Relaxed point defects in Sr3PdAs2 (Pnma)

Each is one defect in a periodic cell, named by the atoms that it adds and removes. Nearby atoms may have rearranged, and its site needn't be the most stable one. Unless it was free, the lattice is the bulk crystal's, which may come from another functional.

One interstitial Si atom (As24Pd12SiSr36, charge +2), loosely relaxed in r2SCAN+rVV10:
73
Lattice="0 0 12.0296 12.1993 0 0 0 13.5111 0" pbc="T T T"
As 2.408 3.459 0.031
As 2.409 12.348 0.032
As 9.839 5.66 0.055
As 9.841 10.141 0.057
Sr 4.71 5.716 0.571
Sr 4.707 10.085 0.569
Sr 4.714 1.144 0.689
Sr 0.599 1.144 1.446
Sr 0.634 5.707 1.431
Sr 0.63 10.094 1.431
Pd 7.676 1.143 1.518
Pd 7.677 5.647 1.556
Pd 7.68 10.143 1.551
As 6.387 3.413 2.221
As 6.351 7.904 2.237
As 6.385 12.387 2.232
Sr 9.576 3.383 2.279
Sr 9.547 7.898 2.342
Sr 9.578 12.412 2.281
Sr 3.396 3.62 3.265
Sr 3.398 12.18 3.282
Sr 3.463 7.898 3.574
As 0.236 3.364 3.745
As 0.213 7.898 3.717
As 0.24 12.437 3.737
Pd 1.544 1.149 4.293
Sr 6.848 1.146 4.445
Pd 1.486 5.682 4.375
Pd 1.481 10.121 4.373
Sr 6.783 5.64 4.473
Sr 6.786 10.166 4.476
Si 3.692 1.168 5.134
Sr 10.708 1.142 5.404
Sr 10.727 5.644 5.373
Sr 10.722 10.158 5.371
As 3.717 5.617 5.775
As 3.716 10.181 5.781
As 8.475 3.401 6.119
As 8.474 7.901 6.077
As 8.476 12.403 6.123
Sr 1.459 3.446 6.649
Sr 1.458 7.904 6.644
Sr 1.452 12.362 6.641
As 3.497 1.14 7.353
Sr 5.424 7.898 7.436
Sr 5.472 3.518 7.486
Sr 5.472 12.279 7.498
Pd 10.653 3.379 7.618
Pd 10.667 7.9 7.576
Pd 10.662 12.425 7.626
As 11.972 1.148 8.275
Sr 8.755 5.67 8.349
As 11.991 5.652 8.255
Sr 8.758 10.134 8.349
As 11.99 10.152 8.253
Sr 8.713 1.144 8.381
As 5.765 1.143 9.692
Sr 2.642 5.613 9.685
As 5.865 5.666 9.707
As 5.871 10.131 9.71
Sr 2.642 10.192 9.681
Sr 2.455 1.15 10.031
Pd 4.542 7.905 10.355
Pd 4.564 3.388 10.481
Sr 11.502 3.447 10.512
Sr 11.554 7.902 10.49
Pd 4.564 12.415 10.483
Sr 11.505 12.358 10.517
Sr 7.542 3.427 11.331
Sr 7.579 7.901 11.346
Sr 7.542 12.377 11.334
As 2.374 7.902 11.889
As 9.819 1.145 12.012

One interstitial Si atom (As24Pd12SiSr36), loosely relaxed in r2SCAN+rVV10:
73
Lattice="0 0 12.0296 12.1993 0 0 0 13.5111 0" pbc="T T T"
As 9.816 5.648 0.056
Sr 4.596 5.649 0.655
Sr 4.492 10.217 0.844
Sr 4.488 1.068 0.855
Sr 0.542 1.324 1.393
Sr 0.536 9.977 1.364
Sr 0.666 5.655 1.46
Pd 7.624 1.186 1.58
Pd 7.628 5.648 1.587
Pd 7.632 10.108 1.569
As 6.461 12.4 2.228
Sr 9.552 12.403 2.173
As 6.305 3.413 2.285
Sr 9.544 3.414 2.307
As 6.312 7.888 2.284
Sr 9.55 7.886 2.302
Si 2.278 12.387 2.395
As 0.057 12.411 3.556
Sr 3.456 3.334 3.678
As 0.215 3.422 3.718
As 0.24 7.915 3.719
Sr 3.473 7.961 3.691
Pd 2.06 0.702 3.988
Pd 2.011 10.542 3.981
Pd 1.574 5.658 4.384
Sr 4.405 12.385 4.378
Sr 6.92 1.275 4.528
Sr 6.745 5.65 4.53
Sr 6.932 10.023 4.528
Sr 10.805 1.178 5.313
Sr 10.808 10.127 5.319
Sr 10.755 5.656 5.352
As 3.726 5.646 5.917
As 3.692 1.203 6.139
As 8.486 3.419 6.13
As 8.487 7.88 6.135
As 8.417 12.405 6.11
As 3.687 10.087 6.156
Sr 1.427 12.401 6.545
Sr 1.437 3.383 6.602
Sr 1.438 7.919 6.608
Pd 10.627 12.413 7.536
Sr 5.42 3.409 7.555
Pd 10.672 3.398 7.579
Sr 5.421 7.884 7.556
Pd 10.673 7.908 7.582
Sr 5.478 12.401 7.744
As 11.964 1.125 8.227
As 11.985 5.648 8.244
As 11.961 10.177 8.23
Sr 8.744 1.169 8.393
Sr 8.759 5.646 8.382
Sr 8.747 10.138 8.396
Sr 2.626 1.157 9.634
Sr 2.648 5.646 9.618
Sr 2.631 10.139 9.619
As 5.866 5.643 9.774
As 5.814 1.13 9.872
As 5.818 10.165 9.872
Pd 4.525 3.379 10.474
Sr 11.521 3.418 10.477
Pd 4.532 7.908 10.471
Sr 11.524 7.874 10.472
Sr 11.457 12.407 10.468
Pd 4.43 12.408 10.62
Sr 7.49 3.396 11.401
Sr 7.492 7.899 11.398
Sr 7.496 12.408 11.37
As 2.329 3.419 11.884
As 2.326 7.884 11.866
As 2.099 12.401 11.878
As 9.773 1.176 12.007
As 9.771 10.118 11.997

One interstitial Si atom (As24Pd12SiSr36, charge +1, atomic moments summing to 0.6 μB), loosely relaxed in r2SCAN+rVV10:
73
Lattice="0 0 12.0296 12.1993 0 0 0 13.5111 0" pbc="T T T"
As 9.779 1.174 -0.001
As 9.81 5.65 0.058
Sr 4.602 5.643 0.658
Sr 4.507 1.079 0.84
Sr 4.507 10.208 0.837
Sr 0.551 1.338 1.375
Sr 0.548 9.962 1.364
Sr 0.668 5.653 1.453
Pd 7.634 1.181 1.577
Pd 7.62 5.643 1.581
Pd 7.629 10.106 1.573
As 6.45 12.403 2.22
Sr 9.54 12.399 2.207
As 6.306 3.406 2.282
Sr 9.543 3.421 2.315
As 6.312 7.886 2.283
Sr 9.546 7.876 2.309
Si 2.298 12.397 2.395
As 0.105 12.405 3.526
Sr 3.456 3.337 3.681
As 0.224 3.409 3.719
As 0.232 7.905 3.721
Sr 3.462 7.951 3.678
Pd 1.98 0.721 4.038
Pd 1.956 10.55 4.039
Pd 1.563 5.651 4.382
Sr 4.403 12.402 4.369
Sr 6.933 1.28 4.526
Sr 6.752 5.649 4.529
Sr 6.936 10.016 4.529
Sr 10.81 1.179 5.322
Sr 10.807 10.118 5.326
Sr 10.746 5.653 5.354
As 3.721 5.649 5.908
As 3.691 1.209 6.119
As 8.489 3.418 6.133
As 8.487 7.881 6.142
As 3.693 10.083 6.106
As 8.44 12.403 6.088
Sr 1.435 3.389 6.61
Sr 1.437 7.912 6.609
Sr 1.428 12.405 6.575
Sr 5.423 3.413 7.541
Sr 5.423 7.88 7.548
Pd 10.631 12.413 7.541
Pd 10.671 3.398 7.578
Pd 10.676 7.91 7.584
Sr 5.483 12.404 7.73
As 11.962 1.125 8.235
As 11.981 5.65 8.245
As 11.962 10.179 8.233
Sr 8.742 1.169 8.382
Sr 8.753 5.651 8.385
Sr 8.743 10.139 8.387
Sr 2.627 1.159 9.616
Sr 2.643 5.651 9.613
Sr 2.626 10.137 9.62
As 5.855 5.642 9.772
As 5.81 1.126 9.865
As 5.803 10.171 9.86
Pd 4.526 3.38 10.47
Sr 11.516 3.422 10.475
Pd 4.536 7.911 10.472
Sr 11.516 7.872 10.476
Sr 11.459 12.407 10.483
Pd 4.421 12.409 10.616
Sr 7.496 3.398 11.4
Sr 7.497 7.9 11.395
Sr 7.501 12.407 11.37
As 2.334 3.411 11.869
As 2.337 7.885 11.868
As 2.127 12.397 11.903
As 9.775 10.126 12.021
